Relaxed crystal structures

KZnHF2 (P4/mmm), relaxed in r2SCAN+rVV10:
{"group": "P4/mmm", "cell": {"a": 4.224, "c": 3.449}, "sites": [["K", "1d", 0.5, 0.5, 0.5], ["Zn", "1a", 0, 0, 0], ["H", "1b", 0, 0, 0.5], ["F", "2f", 0, 0.5, 0]]}
